Relaxed point defects in Cu2GeSe2S (Cmc21)

Each is one defect in a periodic cell, named by the atoms that it adds and removes. Nearby atoms may have rearranged, and its site needn't be the most stable one. Unless it was free, the lattice is the bulk crystal's, which may come from another functional.

One interstitial Ge atom (Cu24Ge13S12Se24, charge +2), relaxed in r2SCAN:
73
Lattice="11.5783 0 0 0 0 -12.6993 5.7891 9.9887 -6.3496" pbc="T T T"
Se 9.601 7.729 -16.651
S 5.776 7.767 -16.706
Se 13.522 7.727 -16.634
Ge 5.78 5.549 -15.995
Cu 13.363 5.449 -15.896
Cu 9.783 5.455 -15.893
Ge 11.561 8.745 -15.856
Cu 7.589 8.827 -15.87
Cu 15.545 8.833 -15.879
S 11.561 2.216 -13.55
S 5.78 5.611 -13.599
Se 3.791 2.161 -13.529
Se 7.759 2.157 -13.538
Se 9.645 5.541 -13.509
Se 13.493 5.541 -13.512
S 11.587 8.837 -13.487
Se 7.746 8.873 -13.483
Se 15.399 8.867 -13.495
Ge 5.778 1 -12.825
Ge 11.569 4.398 -12.778
Ge 5.782 7.81 -12.784
Cu 1.756 1.131 -12.69
Cu 9.784 1.136 -12.687
Cu 3.909 4.489 -12.73
Cu 7.646 4.484 -12.741
Cu 9.764 7.805 -12.682
Cu 13.401 7.796 -12.66
Ge 5.772 3.373 -11.487
S 5.778 0.928 -10.382
S 11.56 4.36 -10.406
S 5.783 7.829 -10.372
Se 1.954 1.122 -10.312
Se 9.599 1.13 -10.307
Se 9.608 7.788 -10.309
Se 13.535 7.789 -10.29
Se 3.779 4.575 -10.221
Se 7.765 4.563 -10.223
Cu 4.047 2.197 -9.56
Ge 11.569 2.183 -9.568
Ge 11.568 8.869 -9.611
Cu 7.513 2.188 -9.547
Cu 9.965 5.585 -9.451
Ge 5.779 5.731 -9.455
Cu 7.583 8.852 -9.504
Cu 15.575 8.856 -9.495
Cu 13.15 5.589 -9.45
Se 3.846 2.197 -7.161
Se 7.724 2.192 -7.154
S 11.572 2.202 -7.187
S 11.569 8.822 -7.213
Se 9.615 5.511 -7.117
Se 13.508 5.523 -7.117
S 5.776 5.577 -7.118
Se 7.736 8.85 -7.126
Se 15.392 8.853 -7.117
Ge 5.784 1.074 -6.438
Cu 9.767 1.145 -6.355
Ge 11.567 4.391 -6.41
Cu 3.982 4.464 -6.353
Ge 5.776 7.798 -6.372
Cu 1.808 1.165 -6.347
Cu 7.563 4.459 -6.344
Cu 9.77 7.788 -6.329
Cu 13.357 7.798 -6.313
S 5.783 1.064 -4.053
Se 1.949 1.123 -3.965
Se 9.618 1.12 -3.97
Se 3.828 4.436 -3.968
Se 7.73 4.435 -3.965
S 11.569 4.382 -4.04
Cu 3.997 2.161 -3.21
Cu 7.573 2.159 -3.222
Ge 11.571 2.201 -3.244

One interstitial Ge atom (Cu24Ge13S12Se24, charge +1, atomic moments summing to 0.8 μB), relaxed in r2SCAN:
73
Lattice="11.5783 0 0 0 0 -12.6993 5.7891 9.9887 -6.3496" pbc="T T T"
Se 9.603 7.728 -16.68
Se 13.52 7.72 -16.666
S 5.773 7.783 -16.675
Ge 5.783 5.56 -15.957
Cu 9.792 5.477 -15.875
Cu 13.355 5.457 -15.882
Ge 11.563 8.736 -15.866
Cu 7.604 8.847 -15.906
Cu 15.524 8.851 -15.908
S 11.553 2.217 -13.567
S 5.784 5.642 -13.59
Se 3.782 2.156 -13.526
Se 7.757 2.152 -13.549
Se 9.645 5.542 -13.497
Se 13.49 5.538 -13.502
S 11.585 8.837 -13.494
Se 7.778 8.9 -13.534
Se 15.365 8.879 -13.54
Ge 5.774 1.042 -12.801
Ge 11.567 4.397 -12.767
Ge 5.787 7.887 -12.844
Cu 1.746 1.114 -12.723
Cu 9.777 1.11 -12.728
Cu 3.919 4.483 -12.73
Cu 7.639 4.469 -12.741
Cu 9.763 7.805 -12.679
Cu 13.392 7.791 -12.657
Ge 5.776 3.411 -11.396
S 5.78 7.9 -10.561
S 5.775 0.915 -10.356
S 11.566 4.361 -10.394
Se 1.954 1.127 -10.345
Se 9.598 1.13 -10.344
Se 9.596 7.791 -10.305
Se 13.543 7.784 -10.287
Se 3.777 4.546 -10.25
Se 7.776 4.541 -10.248
Cu 4.043 2.194 -9.561
Ge 11.568 2.17 -9.59
Ge 11.568 8.859 -9.606
Cu 7.51 2.191 -9.549
Cu 9.955 5.581 -9.454
Cu 13.182 5.571 -9.453
Cu 7.544 8.848 -9.542
Cu 15.604 8.853 -9.537
Ge 5.782 5.839 -9.351
Se 3.843 2.197 -7.164
Se 7.725 2.203 -7.153
S 11.568 2.202 -7.205
Se 7.709 8.819 -7.157
S 11.568 8.847 -7.214
Se 15.426 8.816 -7.153
Se 9.616 5.5 -7.118
Se 13.523 5.511 -7.113
S 5.782 5.515 -6.851
Ge 5.783 1.076 -6.442
Cu 9.766 1.137 -6.378
Cu 1.803 1.172 -6.361
Ge 11.572 4.391 -6.415
Cu 9.766 7.788 -6.363
Cu 13.366 7.804 -6.351
Cu 3.937 4.425 -6.267
Cu 7.627 4.437 -6.251
Ge 5.78 7.731 -6.325
S 5.776 1.056 -4.058
Se 1.95 1.132 -3.98
Se 9.615 1.13 -3.991
S 11.566 4.393 -4.04
Se 3.827 4.421 -3.892
Se 7.74 4.424 -3.882
Ge 11.57 2.205 -3.26
Cu 3.997 2.138 -3.194
Cu 7.566 2.133 -3.225

S in place of one Cu atom (Cu23Ge12S13Se24, charge +1), loosely relaxed in r2SCAN:
72
Lattice="11.5783 0 0 0 0 -12.6993 5.7891 9.9887 -6.3496" pbc="T T T"
S 5.768 7.734 -16.746
Se 9.638 7.759 -16.687
Se 13.526 7.79 -16.666
Ge 5.791 5.541 -15.931
Cu 9.775 5.503 -15.87
Cu 13.342 5.521 -15.871
Cu 15.579 8.846 -15.894
Ge 11.576 8.878 -15.944
Cu 7.591 8.681 -15.825
S 11.536 2.301 -13.651
Se 7.768 2.245 -13.519
Se 3.949 2.314 -13.529
S 5.786 5.575 -13.542
Se 9.604 5.58 -13.494
Se 13.501 5.578 -13.491
Se 7.725 8.855 -13.459
S 11.564 8.907 -13.55
Se 15.408 8.874 -13.512
Ge 5.865 1.112 -12.779
Ge 11.549 4.442 -12.838
Ge 5.76 7.768 -12.766
Cu 9.801 1.202 -12.745
Cu 7.584 4.511 -12.701
Cu 3.965 4.557 -12.7
Cu 9.787 7.833 -12.68
Cu 13.363 7.856 -12.697
S 2.416 0.813 -12.082
S 5.813 1.086 -10.405
Se 9.632 1.123 -10.361
S 11.592 4.432 -10.434
S 5.758 7.746 -10.392
Se 3.827 4.493 -10.311
Se 7.735 4.455 -10.314
Se 9.622 7.777 -10.304
Se 13.514 7.794 -10.312
Se 2.038 1.093 -9.918
Ge 11.497 2.29 -9.563
Cu 9.802 5.483 -9.556
Ge 5.795 5.556 -9.583
Cu 7.563 8.857 -9.613
Ge 11.569 8.89 -9.596
Cu 7.587 2.165 -9.541
Cu 4.175 2.28 -9.462
Cu 13.342 5.518 -9.514
Cu 15.567 8.836 -9.531
Se 7.765 8.625 -7.263
Se 7.735 2.207 -7.154
S 11.555 2.244 -7.183
S 5.768 5.532 -7.18
Se 9.627 5.487 -7.167
S 11.568 8.909 -7.204
Se 3.85 2.234 -7.105
Se 13.523 5.555 -7.132
Se 15.421 8.889 -7.148
Ge 5.795 1.103 -6.415
Cu 9.769 1.149 -6.361
Cu 1.785 1.17 -6.386
Ge 11.58 4.442 -6.412
Ge 5.752 7.723 -6.433
Cu 9.83 7.735 -6.367
Cu 13.37 7.85 -6.352
Cu 3.977 4.494 -6.313
Cu 7.571 4.472 -6.349
S 5.753 1.098 -4.027
Se 9.599 1.119 -3.987
Se 1.897 1.151 -3.997
Se 7.733 4.448 -3.962
S 11.561 4.448 -4.046
Se 3.816 4.47 -3.932
Ge 11.514 2.265 -3.26
Cu 3.922 2.179 -3.209
Cu 7.56 2.162 -3.203

Se in place of one Cu atom (Cu23Ge12S12Se25, charge +1), loosely relaxed in r2SCAN:
72
Lattice="11.5783 0 0 0 0 -12.6993 5.7891 9.9887 -6.3496" pbc="T T T"
S 5.774 7.742 -16.738
Se 9.635 7.762 -16.675
Se 13.519 7.793 -16.664
Ge 5.786 5.545 -15.93
Cu 9.769 5.505 -15.866
Cu 13.329 5.526 -15.873
Cu 15.575 8.841 -15.891
Ge 11.572 8.886 -15.941
Cu 7.59 8.713 -15.831
S 11.518 2.32 -13.659
Se 3.984 2.332 -13.559
Se 7.783 2.255 -13.522
S 5.779 5.572 -13.541
Se 9.599 5.59 -13.492
Se 13.491 5.581 -13.494
Se 7.723 8.846 -13.451
S 11.568 8.913 -13.549
Se 15.405 8.873 -13.51
Ge 5.89 1.117 -12.776
Ge 11.539 4.451 -12.831
Ge 5.758 7.766 -12.765
Cu 9.802 1.205 -12.737
Cu 7.583 4.517 -12.699
Cu 3.95 4.578 -12.691
Cu 9.793 7.842 -12.684
Cu 13.363 7.856 -12.696
Se 2.457 0.744 -12.184
S 5.814 1.095 -10.404
Se 9.629 1.119 -10.355
S 11.586 4.431 -10.428
S 5.752 7.743 -10.392
Se 3.821 4.49 -10.308
Se 7.735 4.46 -10.314
Se 9.629 7.776 -10.309
Se 13.517 7.79 -10.313
Se 2.014 1.128 -9.842
Cu 9.8 5.488 -9.552
Ge 5.79 5.555 -9.585
Cu 7.564 8.852 -9.635
Ge 11.574 8.89 -9.602
Cu 7.591 2.169 -9.543
Cu 4.172 2.281 -9.46
Ge 11.488 2.291 -9.547
Cu 13.335 5.517 -9.513
Cu 15.564 8.832 -9.526
Se 7.779 8.533 -7.289
Se 7.741 2.208 -7.156
S 11.549 2.243 -7.167
S 5.763 5.524 -7.181
Se 9.635 5.48 -7.163
S 11.582 8.918 -7.21
Se 3.857 2.232 -7.096
Se 13.52 5.554 -7.131
Se 15.42 8.896 -7.144
Ge 5.802 1.108 -6.415
Cu 9.765 1.146 -6.356
Cu 1.785 1.164 -6.391
Ge 11.581 4.435 -6.407
Ge 5.734 7.71 -6.423
Cu 3.972 4.495 -6.312
Cu 7.571 4.471 -6.349
Cu 9.893 7.716 -6.344
Cu 13.372 7.847 -6.349
Se 1.889 1.146 -3.995
S 5.759 1.097 -4.032
Se 9.594 1.114 -3.984
S 11.551 4.45 -4.045
Se 7.729 4.451 -3.963
Se 3.808 4.481 -3.933
Ge 11.505 2.267 -3.265
Cu 3.918 2.18 -3.245
Cu 7.559 2.166 -3.204

Cu in place of one S atom (Cu25Ge12S11Se24, charge -1), relaxed in r2SCAN:
72
Lattice="11.5783 0 0 0 0 -12.6993 5.7891 9.9887 -6.3496" pbc="T T T"
S 5.786 7.758 -16.748
Se 9.638 7.778 -16.67
Se 13.508 7.771 -16.661
Ge 5.785 5.57 -15.954
Cu 7.589 8.879 -15.986
Ge 11.574 8.896 -15.954
Cu 15.556 8.869 -15.995
Cu 9.738 5.537 -15.801
Cu 13.402 5.532 -15.784
S 11.575 2.262 -13.565
Se 7.722 8.879 -13.578
Se 15.449 8.889 -13.589
Se 3.855 2.258 -13.504
Se 7.72 2.256 -13.517
S 5.798 5.597 -13.544
S 11.583 8.929 -13.548
Se 9.634 5.562 -13.426
Se 13.524 5.573 -13.414
Ge 5.79 1.133 -12.776
Cu 9.765 1.144 -12.811
Cu 1.805 1.168 -12.797
Ge 5.793 7.779 -12.759
Ge 11.577 4.441 -12.672
Cu 4.013 4.527 -12.677
Cu 7.579 4.52 -12.668
Cu 9.777 7.868 -12.694
Cu 13.401 7.882 -12.691
Se 1.957 1.129 -10.44
S 5.795 1.11 -10.39
Se 9.64 1.118 -10.449
S 11.582 4.319 -10.354
S 5.79 7.765 -10.386
Se 3.828 4.48 -10.289
Se 7.76 4.472 -10.282
Se 9.637 7.773 -10.303
Se 13.517 7.774 -10.301
Cu 7.645 2.144 -9.593
Cu 3.958 2.159 -9.581
Ge 5.794 5.549 -9.584
Ge 11.577 8.899 -9.587
Cu 9.852 5.482 -9.482
Cu 13.315 5.483 -9.48
Cu 7.585 8.81 -9.526
Cu 15.577 8.823 -9.537
Ge 11.585 2.057 -9.398
Se 3.848 2.276 -7.181
Se 7.736 2.263 -7.186
S 5.794 5.57 -7.188
Se 15.394 8.827 -7.157
S 11.578 8.922 -7.184
Cu 11.592 1.962 -7.074
Se 9.728 5.49 -7.092
Se 13.425 5.48 -7.089
Se 7.745 8.851 -7.144
Ge 5.789 1.145 -6.455
Cu 3.947 4.569 -6.384
Cu 7.641 4.556 -6.385
Ge 5.787 7.769 -6.435
Cu 9.811 7.786 -6.361
Cu 13.334 7.778 -6.353
Ge 11.573 4.123 -6.277
Cu 2.155 0.957 -6.184
Cu 9.46 0.966 -6.208
S 5.771 1.102 -4.069
Se 3.827 4.491 -3.976
Se 7.737 4.485 -3.978
Se 1.939 1.152 -3.869
Se 9.621 1.156 -3.889
S 11.573 4.513 -3.884
Cu 4.029 2.219 -3.191
Cu 7.525 2.21 -3.205
Ge 11.57 2.335 -3.211

Cu in place of one S atom (Cu25Ge12S11Se24, charge -3), relaxed in r2SCAN:
72
Lattice="11.5783 0 0 0 0 -12.6993 5.7891 9.9887 -6.3496" pbc="T T T"
S 5.785 7.719 -16.753
Se 9.638 7.777 -16.557
Se 13.51 7.759 -16.551
Ge 5.787 5.533 -15.961
Cu 7.565 8.865 -15.977
Cu 15.584 8.855 -15.969
Cu 9.745 5.506 -15.77
Cu 13.419 5.476 -15.767
Ge 11.579 8.921 -15.844
S 11.579 2.244 -13.602
Se 7.707 8.839 -13.559
Se 15.432 8.846 -13.56
Se 3.868 2.22 -13.526
Se 7.71 2.22 -13.535
S 5.785 5.551 -13.54
S 11.571 9.089 -13.538
Se 9.652 5.6 -13.402
Se 13.496 5.602 -13.399
Cu 1.8 1.128 -12.87
Cu 9.769 1.131 -12.858
Ge 5.789 1.101 -12.714
Ge 11.574 4.425 -12.681
Cu 3.964 4.5 -12.731
Cu 7.606 4.498 -12.724
Ge 5.779 7.737 -12.746
Cu 9.804 7.979 -12.656
Cu 13.338 7.975 -12.658
Se 1.918 1.086 -10.511
Se 9.649 1.078 -10.496
S 5.791 7.74 -10.366
S 5.784 1.137 -10.347
S 11.581 4.28 -10.346
Se 3.814 4.492 -10.334
Se 7.765 4.49 -10.33
Se 9.694 7.745 -10.28
Se 13.472 7.756 -10.283
Cu 3.892 2.169 -9.67
Cu 7.673 2.164 -9.659
Ge 5.79 5.517 -9.59
Cu 7.633 8.76 -9.57
Cu 15.542 8.777 -9.563
Cu 9.875 5.464 -9.462
Cu 13.29 5.475 -9.475
Ge 11.575 2.028 -9.417
Ge 11.584 8.99 -9.432
Se 3.56 2.332 -7.318
Se 7.972 2.318 -7.305
S 5.794 5.523 -7.186
Se 7.744 8.808 -7.174
Se 15.399 8.81 -7.174
Cu 11.641 2.035 -7.104
Se 9.746 5.574 -7.077
Se 13.413 5.586 -7.076
S 11.574 8.887 -6.935
Ge 5.769 1.514 -6.49
Cu 3.908 4.542 -6.423
Cu 7.674 4.539 -6.416
Ge 5.782 7.741 -6.447
Ge 11.583 4.185 -6.304
Cu 2.109 0.919 -6.172
Cu 9.544 0.968 -6.234
Cu 9.753 7.825 -6.226
Cu 13.389 7.824 -6.219
S 5.802 1.039 -4.157
Se 3.834 4.457 -4.004
Se 7.747 4.465 -3.997
Se 1.973 1.124 -3.857
Se 9.618 1.122 -3.905
S 11.576 4.499 -3.886
Cu 4.119 2.188 -3.215
Cu 7.499 2.188 -3.223
Ge 11.575 2.297 -3.25

Cu in place of one Se atom (Cu25Ge12S12Se23, charge +1), relaxed in r2SCAN:
72
Lattice="11.5783 0 0 0 0 -12.6993 5.7891 9.9887 -6.3496" pbc="T T T"
S 5.748 7.748 -16.712
Se 13.512 7.754 -16.657
Se 9.628 7.88 -16.709
Ge 5.777 5.535 -15.922
Cu 13.355 5.463 -15.881
Cu 9.766 5.571 -15.889
Ge 11.608 8.88 -15.889
Cu 15.54 8.85 -15.89
Cu 7.595 8.604 -15.779
Se 7.738 2.206 -13.498
S 11.532 2.252 -13.524
Se 9.63 5.534 -13.493
S 5.803 5.574 -13.532
Se 13.525 5.552 -13.497
Se 7.732 8.889 -13.463
S 11.557 8.884 -13.508
Se 15.408 8.887 -13.488
Se 3.823 2.24 -13.406
Ge 5.802 1.096 -12.786
Cu 1.804 1.174 -12.832
Ge 5.764 7.775 -12.76
Cu 4.001 4.537 -12.698
Cu 7.589 4.478 -12.699
Ge 11.585 4.458 -12.732
Cu 9.77 7.797 -12.659
Cu 13.371 7.836 -12.69
Cu 9.764 1.146 -12.636
S 5.832 1.062 -10.398
S 11.576 4.363 -10.386
S 5.793 7.745 -10.363
Cu 2.238 0.986 -10.326
Se 9.682 1.143 -10.267
Se 7.726 4.445 -10.309
Se 3.79 4.473 -10.315
Se 9.599 7.78 -10.269
Se 13.522 7.793 -10.308
Ge 11.813 2.074 -9.72
Ge 5.781 5.548 -9.586
Ge 11.568 8.884 -9.598
Cu 7.585 2.166 -9.511
Cu 4.289 2.311 -9.457
Cu 9.79 5.476 -9.534
Cu 13.304 5.52 -9.509
Cu 15.583 8.836 -9.531
Cu 7.562 8.87 -9.469
S 11.576 2.25 -7.264
Se 3.811 2.204 -7.162
S 5.791 5.568 -7.188
S 11.572 8.899 -7.208
Se 7.722 2.205 -7.126
Se 9.627 5.522 -7.145
Se 13.523 5.557 -7.129
Se 7.727 8.878 -7.053
Se 15.407 8.878 -7.143
Ge 5.772 1.101 -6.403
Cu 1.747 1.193 -6.353
Cu 9.797 1.178 -6.363
Ge 11.585 4.413 -6.445
Cu 3.99 4.482 -6.362
Ge 5.751 7.757 -6.404
Cu 9.789 7.787 -6.392
Cu 7.581 4.483 -6.346
Cu 13.366 7.84 -6.343
Se 1.924 1.134 -3.961
S 5.756 1.103 -4.008
Se 9.623 1.128 -3.972
Se 3.834 4.438 -3.966
S 11.546 4.436 -4.046
Se 7.733 4.465 -3.955
Cu 7.577 2.17 -3.196
Ge 11.552 2.249 -3.239
Cu 3.946 2.163 -3.13

Cu in place of one Se atom (Cu25Ge12S12Se23, charge -1), loosely relaxed in r2SCAN:
72
Lattice="11.5783 0 0 0 0 -12.6993 5.7891 9.9887 -6.3496" pbc="T T T"
S 5.811 7.721 -16.684
Se 13.55 7.749 -16.707
Se 9.844 7.858 -16.645
Ge 5.77 5.502 -15.941
Cu 9.75 5.521 -15.866
Cu 13.316 5.518 -15.901
Cu 15.563 8.807 -15.933
Cu 7.732 8.471 -15.823
Ge 11.83 9.107 -15.587
Se 7.789 2.266 -13.607
Se 3.672 2.225 -13.491
S 11.562 2.275 -13.49
S 5.773 5.558 -13.549
Se 9.602 5.578 -13.48
Se 13.504 5.58 -13.513
Se 7.716 8.885 -13.493
Se 15.406 8.88 -13.511
Ge 5.775 1.254 -12.962
S 11.521 8.754 -12.922
Cu 3.96 4.492 -12.756
Ge 5.758 7.78 -12.772
Cu 9.768 1.139 -12.659
Cu 7.574 4.492 -12.715
Ge 11.562 4.502 -12.743
Cu 13.508 7.79 -12.555
Cu 9.574 7.763 -12.474
Cu 1.694 1.257 -12.248
Cu 3.42 0.186 -10.789
S 5.757 1.105 -10.718
S 11.528 4.361 -10.43
Se 3.796 4.471 -10.355
S 5.795 7.746 -10.355
Se 9.641 1.12 -10.285
Se 7.707 4.44 -10.325
Se 13.558 7.753 -10.167
Ge 11.878 1.986 -10.055
Se 9.525 7.765 -10.094
Cu 7.486 2.145 -9.599
Ge 5.766 5.549 -9.595
Ge 11.562 8.888 -9.613
Cu 4.32 2.286 -9.531
Cu 9.765 5.441 -9.5
Cu 13.287 5.438 -9.536
Cu 15.619 8.872 -9.513
Cu 7.51 8.918 -9.383
S 11.599 2.257 -7.377
Se 7.673 2.13 -7.197
Se 3.857 2.163 -7.209
Se 13.511 5.549 -7.159
S 5.802 5.566 -7.202
S 11.587 8.987 -7.249
Se 9.648 5.541 -7.115
Se 15.429 8.868 -7.133
Se 7.715 8.998 -6.949
Cu 9.82 1.202 -6.452
Ge 11.597 4.362 -6.473
Cu 1.746 1.21 -6.408
Cu 7.603 4.429 -6.429
Cu 3.978 4.463 -6.408
Ge 5.777 7.763 -6.371
Cu 9.815 7.865 -6.355
Cu 13.344 7.856 -6.374
Ge 5.76 0.988 -6.333
Se 1.894 1.121 -4.007
S 5.736 1.144 -3.969
Se 9.644 1.13 -4.039
S 11.545 4.426 -4.027
Se 3.81 4.457 -4.002
Se 7.737 4.481 -4.026
Cu 7.608 2.195 -3.296
Cu 3.88 2.192 -3.205
Ge 11.556 2.256 -3.234

Cu in place of one Se atom (Cu25Ge12S12Se23, charge -3), loosely relaxed in r2SCAN:
72
Lattice="11.5783 0 0 0 0 -12.6993 5.7891 9.9887 -6.3496" pbc="T T T"
S 5.724 7.824 -16.763
Se 9.469 7.799 -16.845
Se 13.526 7.836 -16.81
Cu 13.378 5.534 -16.008
Ge 5.782 5.58 -15.969
Cu 7.483 9.091 -16.043
Cu 9.782 5.487 -15.867
Cu 15.506 8.841 -15.884
Ge 11.592 7.396 -15.442
Se 7.782 2.236 -13.57
S 5.792 5.588 -13.57
Se 7.735 8.892 -13.606
Se 9.666 5.429 -13.451
Se 13.507 5.482 -13.54
S 11.554 8.91 -13.501
Se 15.375 8.869 -13.505
Se 3.739 2.122 -13.322
S 11.791 2.057 -12.915
Ge 5.833 1.185 -12.767
Cu 4.002 4.463 -12.78
Ge 5.779 7.823 -12.809
Ge 11.63 4.292 -12.652
Cu 7.549 4.475 -12.716
Cu 9.762 7.789 -12.681
Cu 13.338 7.771 -12.694
Cu 9.722 1.152 -12.576
Cu 1.809 1.045 -11.595
S 5.885 0.967 -10.521
S 11.58 4.363 -10.356
Se 3.845 4.526 -10.373
S 5.809 7.831 -10.363
Cu 3.799 0.153 -10.332
Se 7.71 4.497 -10.34
Se 9.56 7.849 -10.286
Se 13.496 7.815 -10.311
Se 9.559 1.153 -10.19
Ge 11.828 1.934 -9.899
Cu 9.795 5.537 -9.624
Cu 13.33 5.515 -9.591
Ge 5.786 5.636 -9.609
Ge 11.543 8.932 -9.599
Cu 15.57 8.927 -9.596
Cu 7.447 2.248 -9.509
Cu 4.509 2.398 -9.502
Cu 7.528 9.037 -9.473
S 11.616 2.28 -7.348
Se 9.606 5.563 -7.253
Se 3.859 2.247 -7.211
S 5.79 5.624 -7.196
Se 13.558 5.564 -7.227
S 11.564 8.947 -7.243
Se 15.411 8.933 -7.198
Se 7.691 2.252 -7.143
Se 7.677 9.057 -7.042
Ge 11.583 4.457 -6.57
Cu 9.806 1.214 -6.498
Cu 9.726 7.839 -6.516
Cu 13.366 7.837 -6.471
Ge 5.768 1.07 -6.365
Cu 1.788 1.189 -6.423
Cu 4.003 4.5 -6.358
Cu 7.579 4.524 -6.372
Ge 5.762 7.834 -6.438
S 11.541 4.497 -4.29
Se 9.627 1.159 -4.116
Se 1.821 1.249 -4.027
Se 3.855 4.403 -3.96
Se 7.721 4.45 -3.982
S 5.695 1.161 -3.927
Cu 7.614 2.124 -3.276
Cu 3.813 2.117 -3.052
Ge 11.452 2.416 -3.016

Cu in place of one Ge atom (Cu25Ge11S12Se24, charge -3), loosely relaxed in r2SCAN:
72
Lattice="11.5783 0 0 0 0 -12.6993 5.7891 9.9887 -6.3496" pbc="T T T"
Se 13.533 7.745 -16.661
S 5.777 7.774 -16.692
Se 9.623 7.769 -16.647
Ge 5.786 5.556 -15.953
Ge 11.586 8.858 -15.956
Cu 9.792 5.502 -15.859
Cu 13.361 5.475 -15.859
Cu 7.564 8.91 -15.925
Cu 15.559 8.903 -15.915
S 5.798 5.569 -13.551
S 11.584 8.908 -13.551
Se 3.842 2.2 -13.502
Se 7.739 2.194 -13.495
S 11.577 2.229 -13.479
Se 9.643 5.524 -13.483
Se 13.518 5.541 -13.481
Se 7.73 8.903 -13.506
Se 15.429 8.906 -13.499
Ge 5.788 1.102 -12.766
Ge 5.792 7.789 -12.775
Cu 4.004 4.488 -12.699
Cu 7.585 4.478 -12.693
Cu 9.773 7.822 -12.73
Cu 13.393 7.845 -12.705
Cu 9.77 1.138 -12.623
Cu 1.811 1.152 -12.629
Ge 11.584 4.448 -12.631
S 5.787 1.059 -10.395
S 11.59 4.415 -10.388
S 5.795 7.766 -10.394
Se 1.904 1.169 -10.283
Se 9.663 1.156 -10.278
Se 3.847 4.406 -10.302
Se 7.744 4.404 -10.297
Se 9.625 7.795 -10.331
Se 13.539 7.811 -10.313
Cu 3.954 2.076 -9.582
Cu 7.623 2.078 -9.581
Ge 5.796 5.533 -9.6
Cu 9.789 5.49 -9.57
Cu 13.39 5.501 -9.581
Ge 11.576 8.879 -9.581
Cu 11.569 2.345 -9.467
Cu 7.583 8.821 -9.521
Cu 15.599 8.827 -9.52
Se 3.823 2.182 -7.176
Se 7.749 2.192 -7.174
S 11.577 2.265 -7.198
S 5.808 5.544 -7.172
Se 9.667 5.537 -7.157
Se 13.503 5.53 -7.162
S 11.572 8.884 -7.172
Se 7.727 8.862 -7.14
Se 15.43 8.855 -7.141
Ge 5.79 1.136 -6.436
Ge 11.584 4.343 -6.407
Cu 3.973 4.468 -6.4
Cu 7.634 4.474 -6.367
Ge 5.791 7.745 -6.396
Cu 13.371 7.8 -6.352
Cu 1.768 1.194 -6.3
Cu 9.809 1.196 -6.31
Cu 9.77 7.804 -6.336
S 5.793 1.079 -4.034
Se 7.741 4.445 -3.964
S 11.57 4.412 -4.005
Se 3.835 4.451 -3.99
Se 1.94 1.134 -3.917
Se 9.643 1.132 -3.927
Cu 4.02 2.179 -3.191
Cu 7.575 2.157 -3.181
Ge 11.579 2.248 -3.151

Cu in place of one Ge atom (Cu25Ge11S12Se24, charge -2, atomic moments summing to 0.9 μB), loosely relaxed in r2SCAN:
72
Lattice="11.5783 0 0 0 0 -12.6993 5.7891 9.9887 -6.3496" pbc="T T T"
S 5.79 7.754 -16.705
Se 9.633 7.765 -16.654
Se 13.537 7.765 -16.659
Ge 5.788 5.548 -15.951
Cu 9.791 5.499 -15.861
Cu 13.363 5.493 -15.858
Cu 7.585 8.883 -15.92
Ge 11.585 8.863 -15.942
Cu 15.573 8.883 -15.918
S 5.795 5.562 -13.552
Se 3.836 2.202 -13.497
Se 7.743 2.195 -13.496
S 11.575 2.238 -13.496
Se 9.635 5.525 -13.485
Se 13.52 5.546 -13.479
Se 7.732 8.893 -13.497
S 11.582 8.896 -13.541
Se 15.433 8.892 -13.499
Ge 5.789 1.104 -12.773
Ge 5.793 7.775 -12.779
Cu 3.998 4.487 -12.705
Cu 7.585 4.478 -12.698
Cu 9.771 7.814 -12.718
Cu 13.397 7.845 -12.695
Cu 9.776 1.145 -12.634
Cu 1.809 1.168 -12.637
Ge 11.581 4.46 -12.649
S 5.79 1.07 -10.39
S 11.565 4.45 -10.398
S 5.788 7.733 -10.387
Se 1.87 1.135 -10.296
Se 9.709 1.135 -10.294
Se 3.835 4.415 -10.307
Se 7.74 4.421 -10.303
Se 9.621 7.807 -10.324
Se 13.539 7.803 -10.306
Cu 3.934 2.074 -9.573
Cu 7.648 2.082 -9.591
Ge 5.786 5.52 -9.593
Cu 13.374 5.502 -9.558
Ge 11.578 8.88 -9.586
Cu 11.581 2.375 -9.473
Cu 9.772 5.516 -9.548
Cu 7.564 8.808 -9.515
Cu 15.603 8.833 -9.524
Se 3.832 2.193 -7.164
Se 7.749 2.193 -7.171
S 11.59 2.274 -7.188
S 5.802 5.543 -7.183
S 11.573 8.889 -7.18
Se 9.658 5.538 -7.143
Se 13.507 5.536 -7.149
Se 7.729 8.865 -7.136
Se 15.428 8.854 -7.144
Ge 5.792 1.119 -6.436
Ge 11.584 4.361 -6.403
Cu 3.976 4.477 -6.381
Cu 7.626 4.476 -6.365
Ge 5.792 7.749 -6.409
Cu 1.777 1.183 -6.3
Cu 9.813 1.183 -6.324
Cu 9.774 7.808 -6.342
Cu 13.375 7.809 -6.348
S 5.79 1.084 -4.039
Se 7.741 4.445 -3.962
S 11.576 4.416 -4.006
Se 3.834 4.451 -3.975
Se 1.938 1.119 -3.916
Se 9.645 1.131 -3.937
Cu 4.006 2.169 -3.186
Cu 7.577 2.155 -3.185
Ge 11.58 2.246 -3.167
